Relaxed crystal structures

AgBO2 (Cc), relaxed in HSE06:
{"group": "Cc", "cell": {"a": 4.787, "b": 12.106, "c": 4.407, "beta": 99.61}, "sites": [["Ag", "4a", 0, 0.2413, 0], ["B", "4a", 0.1745, 0.0524, 0.6195], ["O", "4a", 0.1324, 0.036, 0.3032], ["O", "4a", 0.2523, 0.1532, 0.7295]]}

NaInO2 (R-3m), relaxed in HSE06:
{"group": "R-3m", "cell": {"a": 3.238, "c": 16.391}, "sites": [["Na", "3a", 0, 0, 0], ["In", "3b", 0, 0, 0.5], ["O", "6c", 0, 0, 0.2372]]}
